Relaxed structures: amorphous SiO2/HfO2 with an oxide layer of 75% Sm and 25% Bi

Each slab has the added oxide between SiO2 below and HfO2 above. Learned potentials melted, quenched and relaxed it. DFT then relaxed only its middle, for up to 12 steps.

A slab (Bi2Hf24O108Si24Sm6), relaxed in r2SCAN:
164
Lattice="10.5 0 0 0 10.5 0 0 0 30" pbc="T T F"
O 7.549 8.555 5.459
O 9.002 6.321 5.64
O 10.416 8.448 5.595
O 5.518 10.246 5.803
O 6.22 2.295 5.99
Si 8.935 7.883 6
O 3.552 1.296 6.1
O 8.865 1.651 6.183
O 2.268 9.375 6.212
O 0.997 1.225 6.329
O 2.024 6.709 6.253
O 8.237 4.099 6.45
O 0.493 4.634 6.399
Si 5.123 1.172 6.481
Si 1.264 8.144 6.499
Si 6.49 9.203 6.538
Si 2.34 0.419 6.734
Si 7.66 2.62 6.702
Si 9.44 5.14 6.668
Si 1.809 5.321 7.119
Si 10.136 1.412 7.154
O 3.163 4.462 7.421
O 5.609 8.139 7.393
O 8.773 8.165 7.608
O 7.305 10.165 7.586
O 9.89 0.076 8.032
O 0.75 8.021 8.048
O 5.156 1.197 8.118
O 9.471 5.821 8.146
O 10.246 2.674 8.182
O 2.434 0.303 8.344
O 7.465 2.416 8.306
Si 8.641 9.618 8.31
O 1.423 5.681 8.672
O 5.323 3.706 8.819
Si 4.047 4.688 8.813
O 4.529 6.225 8.825
Si 0.167 6.698 8.845
Si 5.025 7.752 8.869
Si 6.013 2.256 9.015
O 3.753 8.69 9.285
Si 2.923 10.002 9.674
Si 10.342 2.681 9.822
O 6.233 7.861 9.911
O 8.365 9.473 9.893
O 3.286 4.647 10.216
O 1.345 3.027 10.293
O 10.222 7.019 10.348
O 6.101 1.746 10.518
O 9.151 3.577 10.527
O 1.638 9.659 10.522
O 3.939 0.353 10.644
Si 7.239 8.723 10.806
O 9.98 1.409 10.9
Si 2.344 3.895 11.242
Si 5.348 0.598 11.382
O 6.331 9.825 11.585
Si 9.058 2.52 11.822
Si 9.603 7.236 11.847
O 8.025 7.698 11.768
O 3.425 3.045 12.082
O 1.495 4.817 12.274
Sm 0.877 10.304 12.349
O 7.815 1.9 12.53
O 9.612 5.814 12.661
O 10.384 8.355 12.664
O 4.98 1.121 12.893
O 10.054 3.155 12.952
Si 0.144 4.662 13.208
Si 3.705 2.119 13.361
O 2.312 1.388 13.681
O 2.189 9.314 13.887
Sm 6.82 1.948 14.552
O 4.431 2.801 14.635
Bi 1.703 7.509 14.712
O 0.353 4.781 14.783
O 7.712 3.935 14.929
O 3.657 6.74 14.864
Bi 7.231 5.928 15.185
O 8.805 1.248 15.562
Sm 2.08 0.325 15.685
Sm 9.725 3.473 16.272
O 8.131 9.153 16.314
O 0.128 9.871 16.319
O 2.545 8.492 16.529
Si 9.13 10.441 16.491
O 0.854 2.039 16.736
O 5.719 5.467 16.654
Hf 4.139 7.081 16.731
O 5.635 8.365 16.724
O 6.245 2.043 16.787
Sm 4.295 3.373 16.833
O 8.421 5.768 16.916
O 3.233 1.407 17.317
O 3.022 5.39 17.431
O 8.487 0.395 18.03
Hf 7.042 8.924 17.965
O 8.372 3.408 18.341
Hf 7.21 5.225 18.4
Hf 1.654 1.847 18.58
Hf 6.999 1.855 18.59
O 0.483 3.753 18.625
Sm 1.712 8.886 18.602
O 5.774 3.696 18.724
O 6.002 10.496 18.749
O 0.433 0.23 18.781
O 0.655 6.876 18.768
O 6.455 7.071 18.885
O 3.692 7.759 18.857
Hf 1.873 5.226 19.057
O 2.997 3.302 19.21
O 2.873 0.19 19.642
O 8.62 8.698 19.583
O 8.587 5.458 19.916
Hf 9.576 0.057 20.136
Hf 9.631 3.523 20.168
Hf 4.882 7.038 20.239
Hf 9.791 7.096 20.239
Hf 4.663 0.079 20.254
O 8.406 1.762 20.293
Hf 4.552 3.795 20.343
O 3.396 5.531 20.368
O 5.506 1.892 20.618
O 0.489 1.978 20.661
O 0.428 8.837 20.742
O 0.506 5.275 20.78
O 5.891 5.296 20.762
O 5.551 8.852 20.811
O 4.535 0.102 22.381
O 9.786 0.1 22.373
O 4.53 3.605 22.384
O 9.782 3.608 22.374
O 4.531 7.102 22.383
O 9.782 7.101 22.373
O 1.812 0.097 22.572
O 7.06 0.099 22.574
O 1.81 3.597 22.575
O 7.057 3.601 22.578
O 1.81 7.096 22.578
O 7.059 7.099 22.579
Hf 0.7 1.846 22.857
Hf 5.947 1.849 22.867
Hf 0.696 5.347 22.86
Hf 5.945 5.351 22.869
Hf 0.699 8.846 22.858
Hf 5.948 8.85 22.867
Hf 3.282 0.096 23.965
Hf 8.536 0.098 23.959
Hf 3.28 3.596 23.968
Hf 8.535 3.6 23.961
Hf 3.282 7.096 23.968
Hf 8.536 7.098 23.962
O 4.578 1.85 24.339
O 9.83 1.852 24.327
O 4.575 5.351 24.342
O 9.828 5.352 24.334
O 4.577 8.849 24.338
O 9.83 8.848 24.33
O 2.135 1.845 24.389
O 7.39 1.849 24.388
O 2.134 5.344 24.39
O 7.388 5.349 24.392
O 2.135 8.848 24.389
O 7.389 8.851 24.39

A slab (Bi2Hf24O108Si24Sm6), relaxed in r2SCAN:
164
Lattice="10.5 0 0 0 10.5 0 0 0 30" pbc="T T F"
O 5.884 4.93 5.49
O 6.747 2.186 5.576
O 7.482 9.965 5.642
O 4.007 6.961 5.774
O 6.456 7.503 5.788
O 4.28 2.982 5.939
O 2.08 8.963 5.982
O 2.395 1.121 6.058
Si 5.82 3.424 6.146
O 1.711 3.65 6.142
O 1.597 6.34 6.112
Si 5.43 6.338 6.218
Si 7.099 0.85 6.443
Si 2.645 7.499 6.464
O 8.898 7.745 6.501
Si 7.484 8.54 6.454
Si 2.865 2.581 6.579
O 9.919 5.189 6.561
Si 1.023 4.974 6.753
Si 1.762 10.338 6.813
O 0.201 0.15 7.142
O 5.765 0.5 7.342
Si 9.241 6.435 7.391
O 8.332 1.097 7.462
O 6.34 3.605 7.687
O 5.428 6.012 7.833
O 7.07 8.876 8.002
O 7.943 5.783 8.082
O 2.886 7.628 8.069
O 3.097 2.569 8.178
Si 9.657 0.679 8.273
O 2.472 10.2 8.257
O 1.308 4.886 8.355
Si 6.574 5.019 8.469
O 10.321 6.966 8.512
Si 6.027 9.979 8.593
Si 3.154 8.936 8.99
O 10.076 2.051 9.067
Si 2.441 3.885 9.072
O 4.735 9.194 9.121
O 9.633 10.005 9.39
O 3.588 4.778 9.648
O 6.597 0.192 9.991
O 6.476 4.88 10.04
Si 10.064 6.763 10.088
O 1.59 3.289 10.326
Si 0.349 2.298 10.441
O 9.456 5.312 10.483
O 2.718 8.711 10.53
O 9.051 7.881 10.688
O 0.958 6.917 10.826
Si 9.577 9.411 10.897
O 0.853 0.915 11.009
Sm 4.822 5.635 11.153
O 9.811 2.898 11.535
Si 7.018 0.333 11.569
O 5.69 7.594 11.702
Si 1.805 8.036 11.73
O 8.55 10.317 11.739
Si 9.448 4.423 11.801
O 0.448 9.142 11.836
O 6.979 1.896 12.083
O 3.404 1.714 12.327
Hf 1.914 0.396 12.544
O 7.974 4.435 12.537
O 5.257 3.805 12.647
O 2.494 6.591 12.584
O 6.155 9.994 12.679
Si 6.858 3.257 12.924
O 0.037 5.065 12.894
Si 6.169 8.347 13.031
O 2.412 9.017 13.078
Si 3.857 2.956 13.222
O 2.675 4.133 13.335
Si 1.62 5.423 13.375
O 7.603 7.846 13.64
O 1.15 1.163 14.126
O 5.078 8.006 14.284
O 7.035 3.234 14.535
O 4.412 2.477 14.627
Sm 8.907 6.455 14.576
O 1.285 6.142 14.782
Sm 2.757 7.895 15.041
Bi 5.515 4.249 15.691
O 7 6.035 15.851
O 6.763 9.569 15.959
Hf 1.149 0.985 16.084
Sm 5.176 0.798 16.192
Hf 5.807 7.786 16.211
O 1.696 9.633 16.216
O 9.213 7.405 16.507
O 9.674 1.089 16.588
O 2.855 1.961 16.613
O 4.174 9.212 16.585
O 4.071 6.611 16.672
O 5.915 2.754 17.012
Bi 8.509 9.707 17.258
O 9.601 4.596 17.512
Sm 8.286 2.712 17.665
Hf 8.442 6.152 17.884
O 7.075 0.712 18.121
O 6.84 7.702 18.068
Hf 2.848 9.554 18.148
O 7.09 4.644 18.24
O 1.685 7.807 18.154
O 1.548 0.769 18.293
O 2.4 4.368 18.293
Hf 3.104 6.294 18.5
O 4.264 0.589 18.573
Hf 3.006 2.422 18.614
O 4.069 8.227 19.122
O 9.749 2.353 19.368
O 9.693 6.517 19.42
Sm 0.381 4.404 19.541
O 9.828 9.593 19.473
O 4.685 5.841 19.576
Hf 5.937 0.973 19.749
O 4.633 2.824 19.717
Hf 0.524 7.945 19.849
Hf 0.33 0.803 19.897
Hf 6.013 4.351 19.861
Hf 5.858 7.736 19.854
O 1.791 2.472 20.256
O 7.114 2.584 20.272
O 1.817 6.247 20.254
O 1.842 9.608 20.269
O 6.619 9.604 20.298
O 7.079 6.142 20.38
O 5.853 7.861 21.949
O 0.604 0.873 21.951
O 5.855 0.871 21.953
O 0.6 4.361 21.962
O 5.851 4.36 21.955
O 0.602 7.859 21.951
O 3.128 0.864 22.142
O 8.378 0.867 22.149
O 3.124 7.857 22.14
O 8.375 7.865 22.146
O 3.125 4.36 22.155
O 8.376 4.364 22.158
Hf 2.008 2.611 22.441
Hf 7.26 2.615 22.443
Hf 2.008 6.108 22.44
Hf 7.26 6.113 22.438
Hf 2.013 9.611 22.428
Hf 7.263 9.615 22.436
Hf 4.594 0.86 23.533
Hf 9.848 0.864 23.536
Hf 4.596 4.358 23.538
Hf 9.844 4.363 23.544
Hf 4.593 7.858 23.528
Hf 9.844 7.864 23.533
O 0.636 2.61 23.915
O 5.884 2.612 23.912
O 0.635 6.115 23.912
O 5.884 6.112 23.905
O 0.636 9.615 23.895
O 5.884 9.612 23.9
O 3.445 2.606 23.967
O 8.696 2.613 23.972
O 3.446 6.113 23.964
O 8.694 6.119 23.966
O 3.445 9.608 23.953
O 8.697 9.614 23.964

A slab (Bi2Hf24O108Si24Sm6), relaxed in r2SCAN:
164
Lattice="10.5 0 0 0 10.5 0 0 0 30" pbc="T T F"
O 0.84 8.941 5.487
O 9.098 7.178 5.73
O 5.346 7.885 5.806
O 3.725 9.862 5.75
O 6.382 10.398 5.941
O 8.989 4.465 5.992
O 1.665 0.791 6.054
O 8.192 1.866 6.147
O 2.261 3.598 6.218
O 4.191 5.452 6.183
O 6.791 5.821 6.207
Si 2.143 9.735 6.191
Si 9.937 8.491 6.266
Si 5.168 9.394 6.374
O 8.937 9.77 6.356
Si 8.383 5.905 6.476
Si 5.375 6.476 6.605
Si 7.77 0.373 6.655
Si 1.586 2.216 6.816
Si 9.028 3.075 6.844
O 0.037 2.566 7.022
Si 2.922 4.879 7.01
O 1.899 6.135 7.249
O 2.336 8.826 7.553
O 10.449 7.977 7.721
Si 1.474 7.513 8.029
O 5.347 9.317 8.003
O 8.534 5.994 8.101
O 2.355 1.893 8.203
O 5.153 6.781 8.202
O 7.542 0.557 8.25
O 8.458 3.424 8.342
O 3.437 4.273 8.441
Si 5.214 8.133 9.117
Si 8.52 4.809 9.212
Si 2.932 2.97 9.256
O 1.488 6.937 9.532
Si 8.206 0.624 9.703
O 9.737 0.088 9.814
O 10.049 4.905 9.83
O 4.22 2.285 9.986
O 3.854 8.293 9.957
O 6.445 7.826 10.092
O 1.838 3.228 10.443
O 7.505 5.358 10.404
O 8.028 2.102 10.473
Si 0.447 6.117 10.489
O 1.611 9.597 10.568
O 7.235 10.414 10.847
O 9.864 7.268 10.876
Si 3.098 9.171 11.064
Si 0.247 10.315 11.076
Si 6.871 6.688 11.181
O 4.059 10.457 11.293
Si 4.285 1.542 11.419
O 0.707 1.21 11.747
Si 7.227 1.339 11.677
O 1.212 5.67 11.801
Si 1.607 2.574 11.928
O 5.743 1.807 12.093
O 7.809 7.708 12.178
O 9.989 9.443 12.237
O 5.808 6.335 12.32
Si 9.435 7.889 12.293
O 3.132 2.12 12.395
O 3.008 8.376 12.459
O 8.195 1.29 12.959
O 0.997 3.291 13.213
O 9.825 7.126 13.649
Sm 0.821 5.457 13.879
Sm 6.194 7.812 14.004
Si 2.825 8.2 14.059
Si 7.748 0.793 14.426
O 2.471 6.708 14.486
O 7.242 9.777 14.477
O 1.82 9.33 14.688
Bi 1.115 0.917 14.785
O 4.239 8.585 14.826
O 6.849 1.995 15.014
O 3.066 1.336 15.44
O 9.014 0.795 15.494
Sm 4.911 2.422 16.002
O 7.208 7.46 16.008
Sm 8.569 9.216 16.541
Bi 8.581 5.932 16.628
Sm 3.299 9.826 16.563
Sm 8.444 2.695 16.673
O 10.351 3.983 16.676
O 0.969 0.334 16.802
O 5.339 0.441 16.829
O 10.011 7.502 16.798
O 6.458 3.97 16.891
O 4.662 2.449 18.433
O 9.811 2.128 18.47
O 1.791 5.789 18.535
O 4.678 5.848 18.55
O 7.259 5.98 18.535
O 1.94 9.123 18.494
O 4.591 9.133 18.523
O 7.175 9.267 18.495
O 9.835 9.392 18.546
O 7.237 2.05 18.552
O 1.866 2.335 18.595
Hf 0.534 4 18.639
O 9.796 5.743 18.567
Hf 5.774 0.52 18.786
Hf 0.619 0.55 18.79
Hf 5.821 4.149 18.812
Hf 0.485 7.511 18.756
Hf 5.774 7.528 19.001
Hf 8.503 2.188 20.14
Hf 3.208 2.365 20.076
Hf 3.133 5.766 20.076
Hf 3.168 9.225 20.122
Hf 8.476 9.326 20.136
O 4.281 0.552 20.151
O 9.598 3.949 20.201
Hf 8.508 5.743 20.159
O 4.317 4.072 20.314
O 9.58 7.542 20.262
O 9.618 0.522 20.404
O 4.332 7.505 20.426
O 1.808 0.453 20.501
O 1.799 4.057 20.531
O 7.066 4.063 20.463
O 1.772 7.527 20.527
O 7.041 0.461 20.557
O 7.041 7.548 20.576
O 2.931 2.267 22.226
O 8.18 2.278 22.217
O 2.933 5.772 22.224
O 8.183 5.764 22.217
O 2.929 9.269 22.225
O 8.177 9.265 22.216
O 0.405 2.271 22.411
O 5.653 2.271 22.412
O 0.408 5.772 22.416
O 5.656 5.769 22.41
O 0.403 9.271 22.411
O 5.652 9.271 22.413
Hf 1.522 0.52 22.707
Hf 6.769 0.52 22.7
Hf 1.525 4.02 22.708
Hf 6.776 4.02 22.703
Hf 1.524 7.521 22.709
Hf 6.772 7.52 22.699
Hf 4.191 2.268 23.807
Hf 9.438 2.27 23.801
Hf 4.193 5.768 23.805
Hf 9.437 5.768 23.803
Hf 4.187 9.268 23.808
Hf 9.436 9.268 23.8
O 0.086 0.52 24.229
O 2.896 0.519 24.179
O 5.339 0.52 24.232
O 8.146 0.521 24.165
O 0.09 4.018 24.231
O 2.902 4.021 24.177
O 5.343 4.019 24.23
O 8.149 4.022 24.178
O 0.088 7.521 24.233
O 2.899 7.521 24.181
O 5.341 7.518 24.229
O 8.147 7.517 24.169

A slab (Bi2Hf24O108Si24Sm6), relaxed in r2SCAN:
164
Lattice="10.5 0 0 0 10.5 0 0 0 30" pbc="T T F"
O 9.739 0.756 5.469
O 1.187 9.284 5.599
O 9.006 8.667 5.797
O 8.738 3.546 5.896
O 8.251 6.157 5.88
Si 10.173 9.781 6.055
O 3.973 8.956 6.198
O 6.047 0.08 6.314
O 2.245 6.961 6.256
Si 9.345 2.083 6.38
O 5.645 2.652 6.405
O 3.972 4.904 6.405
O 6.487 8.022 6.467
Si 2.411 8.58 6.471
Si 8.047 7.609 6.594
Si 8.325 4.835 6.817
O 3.032 2.526 6.923
Si 5.438 9.182 6.873
O 0.265 2.458 7.046
Si 4.377 3.445 7.037
Si 6.451 1.424 7.118
O 8.058 1.578 7.24
Si 2.793 5.747 7.184
Si 1.647 2.975 7.678
O 1.712 4.614 7.656
O 6.914 4.845 7.664
O 10.213 9.863 7.676
O 9.506 5.06 7.93
O 2.159 9.079 8.006
O 8.411 7.379 8.203
O 3.34 6.514 8.497
O 5.422 9.258 8.517
O 4.755 3.789 8.597
O 0.404 7.352 8.6
Si 0.667 8.96 8.62
O 5.941 1.275 8.65
Si 9.608 6.411 8.828
Si 6.05 4.673 9.045
O 1.731 2.239 9.107
O 5.699 6.195 9.542
Si 4.439 7.171 9.495
Si 6.155 0.065 9.7
O 0.574 9.561 10.063
O 7.412 9.714 10.118
O 6.656 3.727 10.201
Si 0.76 2.449 10.44
O 9.605 6.026 10.388
O 0.952 4.049 10.618
O 9.645 2.279 10.76
O 4.145 7.93 10.841
O 5.742 1.03 10.964
Si 6.184 2.591 11.346
O 1.333 1.279 11.376
Si 0.025 5.122 11.42
Si 0.886 10.216 11.499
Bi 8.142 8.843 12
O 4.893 3.22 12.058
O 2.229 9.585 12.103
O 1.107 6.026 12.187
O 7.484 2.558 12.295
Si 9.107 2.711 12.312
O 9.479 4.337 12.366
O 10.096 9.884 12.378
Si 4.466 7.808 12.55
O 6.033 7.659 12.772
O 3.561 6.545 12.984
O 3.454 1.283 13.139
O 2.652 3.993 13.069
Si 3.845 2.868 13.275
Si 2.255 5.587 13.306
O 7.479 10.209 13.3
Si 2.89 10.28 13.44
O 4.16 9.165 13.497
O 9.77 2 13.557
O 1.861 10.279 14.638
Sm 10.091 0.044 14.697
O 4.577 3.071 14.668
O 1.617 5.83 14.73
Bi 6.771 4.995 14.787
Sm 6.338 9.108 14.884
O 8.763 8.798 15.257
O 8.605 4.155 15.451
O 6.856 6.904 15.613
Sm 0.37 4.528 15.965
O 5.846 1.291 16.526
O 2.593 3.781 16.642
O 5.982 4.244 16.59
O 9.502 0.933 16.661
Sm 7.777 2.388 16.706
Hf 4.37 2.897 16.714
Hf 8.329 7.693 16.838
O 9.773 6.277 17.025
O 6.501 9.16 17.085
O 3.977 1.387 18.201
Hf 5.815 0.095 18.322
O 0.496 4.369 18.318
O 0.958 1.259 18.442
O 8.673 8.885 18.413
Sm 2.7 5.237 18.546
O 4.548 6.547 18.52
O 7.636 6.515 18.538
Hf 9.692 0.192 18.634
O 7.696 1.028 18.564
O 7.795 3.819 18.599
O 4.549 3.869 18.582
O 0.889 9.276 18.623
O 4.145 9.347 18.64
Hf 9.323 5.277 18.923
Hf 2.516 0.106 19.023
Hf 6.046 5.319 19.031
O 2.416 6.965 19.951
O 5.898 1.495 20.149
Sm 0.803 2.79 20.071
O 9.741 6.811 20.101
Hf 4.341 7.925 20.063
O 9.458 1.49 20.206
Hf 7.715 2.491 20.216
Hf 4.274 2.65 20.24
Hf 0.801 8.121 20.244
Hf 7.839 8.055 20.154
O 6.227 9.309 20.244
O 2.694 1.456 20.485
O 2.716 4.147 20.544
O 6.093 6.774 20.492
O 9.386 4.138 20.626
O 6.083 4.059 20.654
O 2.554 9.357 20.689
O 9.537 9.356 20.683
O 0.803 2.962 22.298
O 4.328 2.963 22.301
O 7.816 2.96 22.304
O 0.818 8.213 22.296
O 4.338 8.214 22.294
O 7.828 8.211 22.299
O 0.819 0.24 22.489
O 4.323 0.242 22.487
O 7.822 0.242 22.496
O 0.82 5.488 22.496
O 4.326 5.489 22.497
O 7.822 5.491 22.502
Hf 2.571 4.382 22.781
Hf 6.074 4.376 22.79
Hf 9.568 4.376 22.787
Hf 2.572 9.631 22.774
Hf 6.074 9.627 22.777
Hf 9.57 9.626 22.78
Hf 0.815 1.714 23.881
Hf 4.32 1.712 23.882
Hf 7.818 1.713 23.889
Hf 0.824 6.965 23.882
Hf 4.329 6.967 23.881
Hf 7.826 6.967 23.889
O 2.562 3.012 24.248
O 2.579 8.265 24.245
O 2.569 0.572 24.299
O 6.065 0.567 24.305
O 9.57 0.567 24.307
O 6.067 3.01 24.266
O 9.561 3.01 24.265
O 2.575 5.825 24.305
O 6.073 5.821 24.313
O 9.577 5.82 24.311
O 6.079 8.264 24.257
O 9.574 8.262 24.259

A slab (Bi2Hf24O108Si24Sm6), relaxed in r2SCAN:
164
Lattice="10.5 0 0 0 10.5 0 0 0 29" pbc="T T F"
O 8.508 2.124 5.114
O 8 7.351 5.125
O 0.157 7.94 5.081
O 2.84 7.321 5.164
O 0.565 1.267 5.268
O 5.411 6.386 5.329
O 2.162 9.77 5.278
O 5.884 2.443 5.353
O 3.276 1.653 5.485
O 7.429 4.682 5.482
O 9.048 9.944 5.479
Si 9.534 1 5.747
Si 1.643 8.293 5.661
Si 9.2 8.319 5.731
Si 7.337 3.072 5.787
Si 6.974 6.236 5.8
Si 1.981 0.748 5.894
Si 3.934 6.487 6.023
O 3.195 5.057 6.248
Si 4.66 1.943 6.303
O 4.979 0.571 7.119
O 9.196 7.953 7.333
O 1.437 8.235 7.258
O 9.583 1.3 7.35
O 7.467 2.858 7.395
O 4.41 3.12 7.392
O 7.012 6.582 7.402
O 1.915 0.639 7.539
Si 3.121 4.091 7.536
O 4.149 7.168 7.465
O 1.792 3.168 7.668
O 7.395 0.229 7.965
Si 8.22 1.629 8.153
Si 5.835 0.018 8.372
Si 8.152 7.243 8.362
O 2.458 5.508 8.502
Si 1.925 7.132 8.55
Si 1.863 1.843 8.631
O 5.476 9.019 8.748
Si 4.584 7.681 8.936
O 8.883 5.851 9.004
O 3.053 7.958 9.459
O 5.629 1.072 9.561
O 3.17 1.964 9.605
O 8.538 2.085 9.643
O 0.649 7.146 9.595
O 0.633 1.628 9.669
O 5.423 6.677 9.818
O 8.46 8.018 9.787
Si 9.651 6.83 10.071
Si 4.6 1.975 10.408
Si 9.819 1.841 10.64
O 5.11 3.458 10.745
Sm 6.212 5.354 11.288
O 9.41 0.506 11.487
O 9.978 3.115 11.578
O 9.579 6.354 11.613
O 4.492 1.138 11.809
O 6.882 10.342 12.137
Bi 2.482 8.87 12.203
O 9.018 8.726 12.615
Si 8.466 10.28 12.6
Si 5.369 0.054 12.677
O 4.531 9.173 12.667
O 1.663 0.184 12.865
Si 8.84 7.166 12.88
O 4.83 5.574 12.951
O 7.324 6.666 12.963
Bi 3.929 3.706 13.387
Sm 10.475 4.128 13.441
O 2.068 4.538 13.779
O 2.252 7.907 13.992
O 8.568 0.326 14.083
O 9.769 6.541 14.068
O 5.417 0.695 14.194
Si 1.513 0.825 14.33
O 0.463 2.069 14.457
O 2.968 1.479 14.728
O 6.87 4.362 14.808
Sm 5.919 6.289 14.878
Si 4.28 0.703 15.359
O 4.329 4.235 15.434
O 1.081 10.21 15.464
O 10.341 4.716 15.688
Si 9.784 6.252 15.734
Hf 2.301 8.477 15.838
O 3.853 9.744 15.838
Sm 9.444 1.104 15.896
Sm 2.238 4.866 16.171
O 8.281 6.713 16.167
O 3.728 6.873 16.236
O 0.639 7.068 16.331
Hf 6.085 3.494 16.384
O 4.719 1.695 16.557
O 7.715 2.366 16.605
O 6.23 5.184 17.57
O 2.623 3.372 17.927
O 6.564 10.439 17.907
O 2.449 8.38 18.044
O 5.982 7.809 18.091
O 9.386 1.004 18.157
O 9.637 5.597 18.163
O 2.281 5.861 18.243
O 9.463 8.166 18.167
Hf 7.835 6.903 18.277
Hf 4.135 7.007 18.294
Hf 3.797 1.799 18.501
O 5.788 2.795 18.463
Hf 7.506 1.55 18.564
Hf 0.628 7.058 18.615
O 2.121 0.676 18.702
O 4.336 5.498 19.629
Hf 6.098 9.481 19.583
Sm 9.46 9.833 19.631
O 4.419 0.228 19.67
Hf 2.365 4.386 19.714
Hf 6.033 4.399 19.669
Hf 2.658 9.613 19.715
Hf 9.564 4.416 19.806
O 7.669 5.576 19.811
O 7.87 3.086 20.056
O 0.67 3.165 20.112
O 4.211 8.213 20.051
O 7.693 8.214 20.07
O 0.864 8.488 20.126
O 7.507 0.369 20.196
O 3.963 2.993 20.184
O 0.671 5.721 20.163
O 2.466 4.209 21.832
O 5.963 4.216 21.83
O 9.464 4.21 21.828
O 2.467 9.458 21.831
O 5.964 9.465 21.828
O 9.461 9.461 21.829
O 2.464 1.68 22.024
O 5.963 1.688 22.022
O 9.465 1.683 22.024
O 2.464 6.93 22.026
O 5.964 6.938 22.029
O 9.464 6.933 22.019
Hf 0.715 2.797 22.314
Hf 4.213 2.801 22.313
Hf 7.714 2.801 22.311
Hf 0.715 8.047 22.311
Hf 4.212 8.05 22.316
Hf 7.715 8.052 22.312
Hf 2.463 0.211 23.416
Hf 5.963 0.215 23.412
Hf 9.462 0.212 23.414
Hf 2.463 5.461 23.417
Hf 5.963 5.464 23.417
Hf 9.463 5.463 23.411
O 0.713 1.358 23.843
O 4.213 1.36 23.84
O 7.712 1.362 23.837
O 0.714 4.167 23.785
O 4.215 4.168 23.788
O 7.714 4.169 23.785
O 0.711 6.609 23.84
O 4.212 6.61 23.844
O 7.717 6.612 23.839
O 0.712 9.417 23.782
O 4.215 9.419 23.789
O 7.714 9.419 23.787

A slab (Bi2Hf24O108Si24Sm6), relaxed in r2SCAN:
164
Lattice="10.5 0 0 0 10.5 0 0 0 30" pbc="T T F"
O 2.934 7.616 5.327
O 2.021 5.082 5.48
O 2.283 10.496 5.695
O 10.009 3.853 5.846
O 4.697 5.555 5.885
Si 3.159 6.142 6.011
O 1.854 2.555 6.1
O 7.084 4.106 6.101
Si 2.674 8.983 6.209
Si 1.091 3.98 6.279
O 6.705 0.15 6.459
Si 2.622 1.268 6.679
O 4.266 1.364 6.666
Si 8.585 3.684 6.692
O 9.384 10.019 6.655
Si 6.032 5.204 6.775
O 4.204 9.258 6.786
O 8.49 2.088 7.036
O 6.965 6.523 7.028
O 1.292 8.655 7.04
Si 5.177 0.056 7.065
Si 8.154 0.487 7.186
O 9.471 7.399 7.259
Si 10.236 8.835 7.451
O 2.877 6.383 7.598
O 1.141 4.42 7.845
O 8.774 4.814 7.872
Si 8.352 6.4 7.891
O 2.164 1.002 8.238
O 5.543 4.683 8.248
O 5.476 10.496 8.628
Si 2.068 5.465 8.661
O 8.065 0.122 8.765
O 10.206 9.215 9.032
O 3.229 4.693 9.517
O 8.18 6.758 9.452
Si 4.867 4.7 9.725
O 1.064 6.2 9.671
Si 2.22 1.11 9.867
Si 9.05 10.005 9.852
Si 5 0.183 10.16
O 3.781 1.289 10.25
O 4.259 9.2 10.375
O 1.147 2.141 10.535
O 5.572 3.539 10.509
O 1.801 10.16 10.534
O 5.158 6.119 10.557
O 9.523 0.66 10.808
Si 8.481 7.313 10.916
O 8.302 8.95 10.879
O 6.157 0.479 11.24
Si 0.994 6.576 11.235
Si 2.876 9.136 11.176
O 2.11 7.739 11.425
Si 10.34 1.88 11.525
O 9.965 7.065 11.488
O 9.306 3.032 11.898
O 7.354 6.8 11.947
Si 5.744 6.451 12.017
Sm 6.846 2.745 12.111
O 1.302 5.402 12.284
O 5.109 7.801 12.65
O 3.242 9.691 12.679
O 0.257 1.213 12.965
O 5.602 5.201 13.04
Sm 7.224 9.817 13.076
O 4.8 2.67 13.168
Bi 0.846 9.829 13.594
O 7.651 1.269 13.694
Si 4.254 8.796 13.675
Si 1.6 4.912 13.81
Si 4.684 4.069 13.86
O 3.268 4.914 13.992
O 1.074 3.459 14.151
O 7.7 4.148 14.225
O 5.368 9.718 14.349
O 9.123 9.063 14.356
Sm 9.303 2.707 14.491
O 3.195 7.981 14.535
O 1.263 6.037 14.925
O 1.748 0.284 15.155
O 5.182 3.881 15.411
Hf 6.905 5.243 15.679
O 8.033 6.941 15.703
Hf 3.368 6.381 15.754
O 5.267 6.448 15.845
Si 8.901 8.295 15.791
Bi 5.367 1.553 15.869
O 9.955 1.343 16.298
Sm 1.468 2.545 16.326
O 10.281 4.163 16.412
O 10.345 7.8 16.445
O 2.499 4.755 16.933
O 8.359 9.33 16.933
Sm 1.259 9.568 16.934
Hf 0.483 5.841 16.974
O 2.522 7.595 17.069
O 6.892 1.361 17.247
O 3.605 1.618 17.184
O 7.352 4.283 17.276
Hf 8.731 0.841 17.865
O 0.195 0.061 18.577
O 9.546 5.875 18.591
O 2.77 9.792 18.601
O 1.633 2.736 18.7
O 1.519 6.122 18.815
O 9.192 2.617 18.931
Sm 8.17 8.049 18.943
Hf 2.94 4.477 18.975
O 4.197 6.059 19.029
Hf 3.11 7.832 19.033
Hf 8.109 4.428 19.086
Hf 3.104 1.222 19.181
O 6.983 6.154 19.254
O 8.446 10.194 19.545
O 4.208 3.038 19.691
O 4.819 8.489 19.813
O 10.086 8.005 20.168
Hf 0.202 2.728 20.373
Hf 0.339 6.18 20.448
Hf 5.578 6.654 20.527
Hf 10.363 10.02 20.528
O 1.57 1.052 20.642
O 1.769 4.426 20.652
O 4.115 0.644 20.792
O 6.992 3.836 20.766
O 9.588 4.503 20.83
O 2.252 7.573 20.788
O 6.972 8.312 20.956
O 9.593 1.22 21.233
Hf 5.274 3.031 21.513
O 4.416 5.049 21.631
Hf 5.354 9.684 21.604
O 6.293 1.296 21.866
O 6.819 6.152 22.11
O 4.771 7.71 22.277
O 1.244 9.518 22.276
O 0.879 2.874 22.401
O 1.098 6.134 22.416
O 9.255 9.493 22.399
Hf 2.455 0.882 22.538
Hf 8.061 0.739 22.69
O 3.503 2.7 22.69
Hf 2.398 4.495 22.715
Hf 8.094 4.562 22.655
O 9.14 6.352 22.653
Hf 2.686 7.919 22.724
O 8.749 2.658 22.895
O 3.682 9.843 22.962
Hf 7.757 7.861 23.061
O 6.754 9.655 23.058
O 6.185 4.074 23.435
Hf 5.311 5.939 23.514
O 3.316 6.085 23.776
Hf 0.062 9.592 23.988
Hf 10.386 2.707 24.095
Hf 0.001 6.245 24.114
O 1.274 0.923 24.201
O 9.27 0.742 24.382
O 1.267 4.349 24.424
O 9.29 4.532 24.435
O 1.355 7.97 24.354
O 6.587 7.065 24.466
O 9.328 8.002 24.539
